Relaxed surfaces of CdSi3AlGe3AsS (R3m)

Miller indices refer to the conventional cell with roughly a = 4.0 Å, c = 49.3 Å. A slab's termination, or an adsorbate's site, needn't be the most stable one. Unless it was free, the lattice is the bulk crystal's, which may come from another functional.

A (11-20) slab (6 Al, 6 As, 6 Cd, 18 Ge, 6 S and 18 Si atoms), relaxed in r2SCAN:
60
Lattice="6.8551 0 0 2.285 16.4619 0 0 0 24.2745" pbc="T T F"
S 4.575 1.357 6.887
As 2.156 4.41 6.886
Ge 6.722 7.448 6.963
Ge 4.488 10.615 7.03
Ge 2.274 13.745 7.033
Al 4.254 3.399 7.545
Cd 8.915 16.294 7.5
Si 1.967 6.586 7.706
Si 6.554 9.706 7.8
Si 4.335 12.888 7.818
Cd 3.511 0.128 8.942
Al 1.203 3.549 9.003
S 1.212 1.314 9.094
Si 5.81 6.752 9.114
As 5.756 4.367 9.176
Ge 3.527 7.521 9.214
Si 3.53 9.922 9.158
Ge 8.123 10.73 9.224
Si 8.147 13.119 9.163
Ge 5.895 14.007 9.195
S 4.635 1.281 11.074
As 2.309 4.336 11.081
Ge 6.909 7.495 11.132
Ge 4.65 10.729 11.133
Si 4.667 13.153 11.149
Ge 2.393 13.958 11.143
Cd 0.116 0.09 11.165
Al 4.618 3.506 11.183
Si 2.336 6.714 11.168
Si 6.92 9.909 11.175
Cd 3.544 0.09 13.109
Al 1.191 3.506 13.091
Si 5.764 6.714 13.107
Ge 3.482 7.495 13.143
Si 3.492 9.909 13.099
Ge 8.077 10.729 13.141
Si 8.094 13.153 13.125
Ge 5.82 13.958 13.131
S 1.207 1.281 13.2
As 5.737 4.336 13.193
As 2.329 4.367 15.098
Ge 6.955 7.521 15.06
Si 6.958 9.922 15.117
Ge 4.696 10.73 15.05
Si 4.719 13.119 15.112
Ge 2.467 14.007 15.08
S 4.64 1.314 15.18
Si 2.383 6.752 15.161
Cd 0.083 0.128 15.333
Al 4.631 3.549 15.272
Si 3.127 9.706 16.475
Si 7.762 12.888 16.456
Si 5.394 6.586 16.569
Al 0.826 3.399 16.73
Cd 5.488 16.294 16.774
Ge 7.915 10.615 17.245
Ge 5.702 13.745 17.241
Ge 3.295 7.448 17.312
S 1.148 1.357 17.388
As 5.583 4.41 17.389

A (10-14) slab (8 Al, 8 As, 8 Cd, 24 Ge, 8 S and 24 Si atoms), relaxed in r2SCAN with the first 32 atoms held:
80
Lattice="7.9156 0 0 0 17.0845 0 0 0 26.9842" pbc="T T F"
As 1.979 2.649 11.129
As 5.937 2.649 11.129
Cd 0 15.25 11.188
Cd 3.958 15.25 11.188
Si 1.979 8.626 11.842
Si 5.937 8.626 11.842
Ge 0 12.763 11.879
Ge 3.958 12.763 11.879
Al 0 2.127 12.46
Al 3.958 2.127 12.46
Ge 1.979 6.307 12.485
Ge 5.937 6.307 12.485
S 0 17.071 13.054
S 3.958 17.071 13.054
Si 1.979 12.314 13.189
Si 5.937 12.314 13.189
Si 0 5.859 13.795
Si 3.958 5.859 13.795
Ge 1.979 9.995 13.833
Ge 5.937 9.995 13.833
As 0 3.566 14.432
As 3.958 3.566 14.432
Cd 1.979 16.166 14.491
Cd 5.937 16.166 14.491
Si 0 9.542 15.144
Si 3.958 9.542 15.144
Ge 1.979 13.68 15.181
Ge 5.937 13.68 15.181
Al 1.979 3.043 15.763
Al 5.937 3.043 15.763
Ge 0 7.224 15.788
Ge 3.958 7.224 15.788
Ge 5.933 8.911 7.162
As 3.978 1.595 7.557
As 7.891 1.593 7.556
Ge 1.976 8.863 7.703
Si 4.801 3.742 7.768
Si 7.065 3.738 7.772
Cd 1.981 13.905 8.346
Cd 5.934 13.819 8.366
Si 4.07 7.901 8.483
Si 7.797 7.9 8.48
Ge 5.936 11.219 8.546
Ge 1.979 11.298 8.677
Al 5.934 1.22 8.996
Al 1.977 1.336 8.968
Ge 3.982 5.527 9.138
Ge 7.893 5.525 9.127
S 5.936 16.022 9.63
S 1.978 16.134 9.583
Si 3.999 11.301 9.992
Si 7.874 11.3 9.992
Si 1.975 4.971 10.433
Si 5.941 4.97 10.485
Ge 0.005 9.018 10.601
Ge 3.954 9.019 10.603
S 1.972 0.88 16.444
S 5.927 0.881 16.45
Si 0.005 13.178 16.427
Si 3.967 13.257 16.414
Ge 3.927 10.966 17.022
Si 5.909 6.937 17.147
Ge 0.015 10.888 17.097
Si 2.014 7.007 17.204
As 1.981 4.601 17.793
As 5.922 4.576 17.821
Cd 3.928 0.008 18.13
Cd 7.913 17.078 18.123
Si 2.006 10.732 18.433
Si 5.932 10.907 18.436
Ge 3.979 14.382 18.586
Ge 7.85 14.361 18.562
Ge 4.996 8.706 18.708
Al 0.013 3.528 18.761
Al 3.931 3.51 18.771
Si 1.964 13.123 18.99
Ge 2.516 8.381 19.333
Si 5.903 13.147 19.45
S 0.002 1.772 19.91
S 3.961 1.763 19.934

A (10-14) slab (8 Al, 8 As, 8 Cd, 24 Ge, 8 S and 24 Si atoms), relaxed in r2SCAN with the first 32 atoms held:
80
Lattice="7.9156 0 0 0 17.0845 0 0 0 26.9842" pbc="T T F"
As 1.979 2.649 11.129
As 5.937 2.649 11.129
Cd 0 15.25 11.188
Cd 3.958 15.25 11.188
Si 1.979 8.626 11.842
Si 5.937 8.626 11.842
Ge 0 12.763 11.879
Ge 3.958 12.763 11.879
Al 0 2.127 12.46
Al 3.958 2.127 12.46
Ge 1.979 6.307 12.485
Ge 5.937 6.307 12.485
S 0 17.071 13.054
S 3.958 17.071 13.054
Si 1.979 12.314 13.189
Si 5.937 12.314 13.189
Si 0 5.859 13.795
Si 3.958 5.859 13.795
Ge 1.979 9.995 13.833
Ge 5.937 9.995 13.833
As 0 3.566 14.432
As 3.958 3.566 14.432
Cd 1.979 16.166 14.491
Cd 5.937 16.166 14.491
Si 0 9.542 15.144
Si 3.958 9.542 15.144
Ge 1.979 13.68 15.181
Ge 5.937 13.68 15.181
Al 1.979 3.043 15.763
Al 5.937 3.043 15.763
Ge 0 7.224 15.788
Ge 3.958 7.224 15.788
Ge 5.934 8.896 7.203
Ge 1.978 8.876 7.431
As 3.983 1.624 7.587
As 7.885 1.625 7.586
Si 4.789 3.768 7.805
Si 7.073 3.763 7.816
Cd 5.938 13.798 8.334
Cd 1.978 13.868 8.355
Si 4.018 7.948 8.469
Si 7.853 7.949 8.467
Ge 5.936 11.2 8.573
Ge 1.978 11.255 8.631
Al 5.934 1.192 9.016
Al 1.977 1.325 8.986
Ge 3.97 5.577 9.139
Ge 7.905 5.577 9.13
S 5.936 16.014 9.626
S 1.977 16.133 9.587
Si 3.974 11.301 9.99
Si 7.897 11.299 9.991
Si 1.975 4.974 10.433
Si 5.941 4.971 10.465
Ge 0.002 9.015 10.603
Ge 3.956 9.017 10.604
S 1.972 0.879 16.45
Si 0.003 13.175 16.43
Si 3.968 13.258 16.418
S 5.928 0.879 16.456
Ge 3.923 10.965 17.019
Si 5.908 6.936 17.148
Ge 0.025 10.883 17.098
Si 2.014 7.005 17.205
As 1.981 4.6 17.796
As 5.922 4.576 17.824
Cd 3.932 0.038 18.123
Cd 7.914 0.018 18.119
Si 2.012 10.713 18.438
Si 5.932 10.88 18.419
Ge 3.948 14.403 18.588
Ge 7.882 14.377 18.565
Ge 4.991 8.679 18.736
Al 0.013 3.533 18.767
Al 3.932 3.516 18.778
Si 1.967 13.097 19.029
Ge 2.504 8.366 19.343
Si 5.901 13.156 19.3
S 3.956 1.769 19.945
S 7.913 1.777 19.92

A (11-23) slab (6 Al, 6 As, 6 Cd, 18 Ge, 6 S and 18 Si atoms), relaxed in r2SCAN with the first 24 atoms held:
60
Lattice="6.8551 0 0 -1.1425 16.5804 0 0 0 25.8812" pbc="T T F"
Si 3.428 9.124 10.738
Ge 1.143 9.905 10.832
Si 1.143 12.295 11.12
Ge 5.713 13.073 11.213
Cd 5.713 15.634 11.521
S 4.57 0.301 11.671
Al 4.57 2.506 11.936
As 2.285 3.36 12.039
Si 2.285 5.722 12.323
Ge 0 6.498 12.416
Si 0 8.888 12.703
Ge 4.57 9.669 12.797
Si 4.57 12.059 13.084
Ge 2.285 12.837 13.178
Cd 2.285 15.398 13.486
S 1.143 0.065 13.636
Al 1.143 2.27 13.901
As 5.713 3.123 14.003
Si 5.713 5.486 14.287
Ge 3.428 6.262 14.381
Si 3.428 8.652 14.668
Ge 1.143 9.433 14.762
Si 1.143 11.823 15.049
Ge 5.713 12.6 15.143
Si 1.03 11.741 7.435
S 4.56 0.771 7.537
As 2.154 3.865 7.83
Ge -0.68 13.349 7.805
Cd 5.502 15.899 7.87
Ge -0.075 7.088 8.073
Al 4.261 2.8 8.368
Si 0.183 9.611 8.645
Si 1.942 6.002 8.83
Si 4.439 12.509 9.184
Ge 2.122 13.239 9.167
Ge 4.862 10.223 9.264
Cd 2.264 15.87 9.401
S 1.158 0.56 9.67
Al 1.203 2.824 9.853
As 5.76 3.668 10.054
Si 5.865 6.092 10.232
Ge 3.514 6.726 10.458
Cd 5.659 15.197 15.584
S 3.324 16.327 15.748
Al 4.588 2.02 15.997
As 2.289 2.898 15.985
Si 2.371 5.285 16.341
Ge 0.059 6.048 16.342
Si 4.238 11.43 16.542
Si 0.16 8.463 16.685
Ge 4.694 9.135 16.708
Cd 1.868 14.668 17.236
Ge 2.075 11.995 17.296
Al 0.732 1.74 17.431
Si 5.245 4.97 17.655
S -0.161 16.17 17.812
Si 2.963 8.112 17.946
As 5.497 2.68 18.199
Ge 3.17 5.765 18.615
Ge 1.244 9.697 18.576
